Relaxed structures: Fd-3m YNi2(110) on Pm-3m NdZn(110)

1 cell of YNi2(110) on 2 of NdZn(110), with [1-10] along [1-10]; the film is strained by +2.9% and +2.9% in the plane and −2.0% along its normal. The learned potential PET-MAD placed the film on the substrate, for up to three pairs of terminations. DFT then relaxed up to 6 Å on each side of the interface, with the rest of the substrate held and the rest of the film rigid, and the same atoms of each slab alone.

The interface (10 Nd, 20 Ni, 10 Y and 10 Zn atoms), relaxed in r2SCAN+rVV10:
50
Lattice="0 5.1646 0 -7.3038 0 0 0 0 38.4" pbc="T T F"
Nd -3.651 5.149 7.456
Nd 0 5.149 7.456
Zn -5.474 2.565 7.739
Zn -1.822 2.565 7.739
Zn -5.471 0.005 10.002
Zn -1.819 0.005 10.002
Nd -3.653 2.583 10.299
Nd -0.001 2.583 10.299
Nd -3.652 0 12.881
Nd 0 0 12.881
Zn -5.478 2.582 12.881
Zn -1.826 2.582 12.881
Zn -5.645 5.16 15.428
Zn -1.681 5.162 15.422
Nd -3.571 2.579 15.461
Nd -0.027 2.58 15.65
Nd -3.731 0.001 17.804
Zn -5.37 2.586 18.002
Nd -0.203 0.002 18.326
Zn -1.781 2.586 18.666
Ni -6.721 2.568 19.864
Ni -2.663 5.146 20.018
Y -3.805 2.566 20.735
Ni -1.06 1.322 21.059
Ni -1.058 3.812 21.06
Y -5.666 5.148 21.081
Ni -6.558 2.566 22.267
Ni -2.992 5.149 22.31
Y -2.084 2.567 23.442
Ni -4.792 1.285 23.46
Ni -4.792 3.848 23.46
Y -0.287 5.149 23.486
Ni -6.636 2.567 24.706
Ni -2.984 5.149 24.725
Ni -1.162 1.275 25.913
Y -3.928 2.568 25.913
Ni -1.161 3.856 25.913
Y -5.703 5.151 25.913
Ni -6.603 2.567 27.148
Ni -3.026 5.149 27.15
Y -2.058 2.567 28.272
Y -0.267 5.149 28.273
Ni -4.814 1.275 28.441
Ni -4.818 3.856 28.441
Ni -6.541 2.565 29.671
Ni -3.093 5.146 29.669
Ni -1.166 1.273 30.476
Ni -1.162 3.855 30.477
Y -3.715 2.567 30.855
Y -5.922 5.149 30.857

The strained slab of Fd-3m YNi2(110) alone (20 Ni and 10 Y atoms), relaxed in r2SCAN+rVV10:
30
Lattice="0 5.1646 0 -7.3038 0 0 0 0 24" pbc="T T F"
Ni -6.809 2.558 6.58
Ni -3.088 5.141 6.58
Y -3.913 2.558 7.291
Y -5.983 5.141 7.292
Ni -1.296 1.267 7.721
Ni -1.297 3.849 7.721
Ni -6.719 2.558 8.825
Ni -3.178 5.141 8.825
Ni -4.948 1.268 9.977
Y -2.224 2.559 10.014
Ni -4.949 3.85 9.977
Y -0.37 5.141 10.013
Ni -6.771 2.559 11.241
Ni -3.126 5.141 11.242
Ni -1.296 1.267 12.448
Y -4.062 2.56 12.448
Ni -1.296 3.848 12.448
Y -5.838 5.143 12.448
Ni -6.737 2.559 13.682
Ni -3.16 5.141 13.685
Y -2.192 2.559 14.807
Y -0.401 5.141 14.807
Ni -4.948 1.267 14.976
Ni -4.952 3.848 14.976
Ni -6.676 2.556 16.206
Ni -3.227 5.138 16.204
Ni -1.3 1.265 17.011
Ni -1.297 3.846 17.012
Y -3.849 2.559 17.389
Y -6.056 5.14 17.392

The interface (10 Nd, 20 Ni, 10 Y and 10 Zn atoms), relaxed in r2SCAN+rVV10:
50
Lattice="0 5.1646 0 -7.3038 0 0 0 0 38.4" pbc="T T F"
Nd -3.651 5.149 7.208
Nd 0 5.149 7.208
Zn -5.474 2.565 7.491
Zn -1.822 2.565 7.491
Zn -5.471 0.005 9.754
Zn -1.819 0.005 9.754
Nd -3.653 2.583 10.051
Nd -0.001 2.583 10.051
Nd -3.652 0 12.633
Nd 0 0 12.633
Zn -5.478 2.582 12.633
Zn -1.826 2.582 12.633
Nd -3.699 2.58 15.245
Zn -5.539 5.162 15.179
Nd -7.225 2.579 15.277
Zn -1.708 5.161 15.305
Zn -1.774 2.579 17.597
Nd -3.71 5.16 17.653
Nd -7.171 5.159 18.037
Zn -5.574 2.576 18.101
Ni -3.453 2.573 19.261
Ni -5.293 1.282 20.306
Y -0.654 2.573 20.32
Ni -5.293 3.863 20.306
Y -2.644 5.154 20.593
Ni -7.175 5.155 21.484
Ni -3.501 2.571 21.635
Ni -1.672 1.3 22.83
Y -6.241 2.57 22.826
Ni -1.672 3.844 22.83
Y -4.544 5.153 22.891
Ni -3.521 2.571 24.049
Ni -7.179 5.154 24.037
Ni -5.351 1.28 25.273
Y -0.813 2.573 25.273
Ni -5.35 3.861 25.273
Y -2.589 5.155 25.273
Ni -3.503 2.572 26.456
Ni -7.195 5.155 26.514
Y -6.261 2.572 27.685
Y -4.431 5.155 27.681
Ni -1.687 1.272 27.776
Ni -1.69 3.87 27.775
Ni -3.473 2.571 28.847
Ni -7.264 5.153 29.035
Ni -5.349 1.285 29.926
Ni -5.345 3.856 29.927
Y -0.678 2.573 30.292
Y -2.856 5.154 30.419
Ni -3.529 2.57 31.087

The strained slab of Fd-3m YNi2(110) alone (20 Ni and 10 Y atoms), relaxed in r2SCAN+rVV10:
30
Lattice="0 5.1646 0 -7.3038 0 0 0 0 25.6" pbc="T T F"
Ni -3.576 2.567 6.951
Y -2.885 5.15 7.694
Y -0.737 2.568 7.813
Ni -5.37 1.281 8.157
Ni -5.37 3.853 8.158
Ni -7.277 5.149 9.055
Ni -3.498 2.567 9.196
Ni -1.711 1.265 10.296
Ni -1.711 3.869 10.296
Y -6.277 2.567 10.397
Y -4.455 5.149 10.418
Ni -3.51 2.567 11.591
Ni -7.213 5.149 11.572
Ni -5.363 1.276 12.81
Y -0.825 2.569 12.81
Ni -5.362 3.856 12.81
Y -2.6 5.151 12.81
Ni -3.515 2.568 13.993
Ni -7.207 5.15 14.051
Y -6.273 2.568 15.222
Y -4.443 5.15 15.218
Ni -1.699 1.268 15.313
Ni -1.702 3.865 15.312
Ni -3.485 2.566 16.384
Ni -7.275 5.149 16.572
Ni -5.361 1.281 17.463
Ni -5.357 3.852 17.464
Y -0.69 2.568 17.83
Y -2.867 5.149 17.957
Ni -3.54 2.565 18.624

The interface (10 Nd, 20 Ni, 10 Y and 10 Zn atoms), relaxed in r2SCAN+rVV10:
50
Lattice="0 5.1646 0 -7.3038 0 0 0 0 38.4" pbc="T T F"
Nd -3.651 5.149 7.328
Nd 0 5.149 7.328
Zn -5.474 2.565 7.611
Zn -1.822 2.565 7.611
Zn -5.471 0.005 9.874
Zn -1.819 0.005 9.874
Nd -3.653 2.583 10.171
Nd -0.001 2.583 10.171
Nd -3.652 0 12.752
Nd 0 0 12.752
Zn -5.478 2.582 12.752
Zn -1.826 2.582 12.752
Zn -1.911 0.026 15.133
Zn -5.339 0.028 15.239
Nd -7.045 2.605 15.283
Nd -3.301 2.606 15.907
Nd -0.319 0.026 17.642
Nd -4.319 0.026 18.071
Zn -5.923 2.608 18.123
Zn -1.154 2.609 18.883
Ni -6.473 1.318 20.2
Y -3.794 2.61 20.234
Ni -6.472 3.903 20.199
Y -1.804 0.028 20.508
Ni -4.614 0.028 21.367
Ni -0.989 2.611 21.474
Ni -2.825 1.339 22.71
Y -5.561 2.611 22.709
Ni -2.824 3.884 22.71
Y -7.248 0.029 22.787
Ni -4.623 0.029 23.909
Ni -0.976 2.612 23.915
Y -1.918 0.031 25.153
Ni -6.455 1.319 25.153
Y -3.693 2.614 25.153
Ni -6.456 3.903 25.154
Ni -4.619 0.031 26.347
Ni -0.989 2.614 26.349
Y -0.077 0.031 27.606
Ni -2.805 1.32 27.637
Y -5.53 2.613 27.607
Ni -2.803 3.904 27.638
Ni -4.576 0.031 28.754
Ni -1.033 2.612 28.756
Ni -6.454 1.322 29.891
Ni -6.457 3.905 29.889
Y -1.742 0.03 30.376
Y -3.866 2.611 30.376
Ni -4.671 0.028 31.002
Ni -0.933 2.612 31.005

The strained slab of Fd-3m YNi2(110) alone (20 Ni and 10 Y atoms), relaxed in r2SCAN+rVV10:
30
Lattice="0 5.1646 0 -7.3038 0 0 0 0 24" pbc="T T F"
Y -1.717 0.035 6.615
Y -3.949 2.618 6.612
Ni -6.484 1.326 6.96
Ni -6.483 3.908 6.96
Ni -4.581 0.035 7.805
Ni -1.082 2.617 7.806
Ni -2.831 1.327 9.006
Ni -2.831 3.909 9.006
Y -0.065 0.035 9.189
Y -5.597 2.618 9.188
Ni -4.611 0.036 10.299
Ni -1.051 2.618 10.3
Y -1.944 0.038 11.55
Ni -6.481 1.326 11.55
Y -3.719 2.62 11.55
Ni -6.482 3.91 11.551
Ni -4.645 0.037 12.744
Ni -1.015 2.62 12.745
Y -0.103 0.038 14.003
Ni -2.831 1.327 14.034
Y -5.556 2.62 14.004
Ni -2.829 3.91 14.035
Ni -4.602 0.038 15.151
Ni -1.059 2.618 15.153
Ni -6.48 1.329 16.288
Ni -6.483 3.912 16.286
Y -1.768 0.037 16.773
Y -3.892 2.618 16.773
Ni -4.697 0.035 17.399
Ni -0.959 2.618 17.402
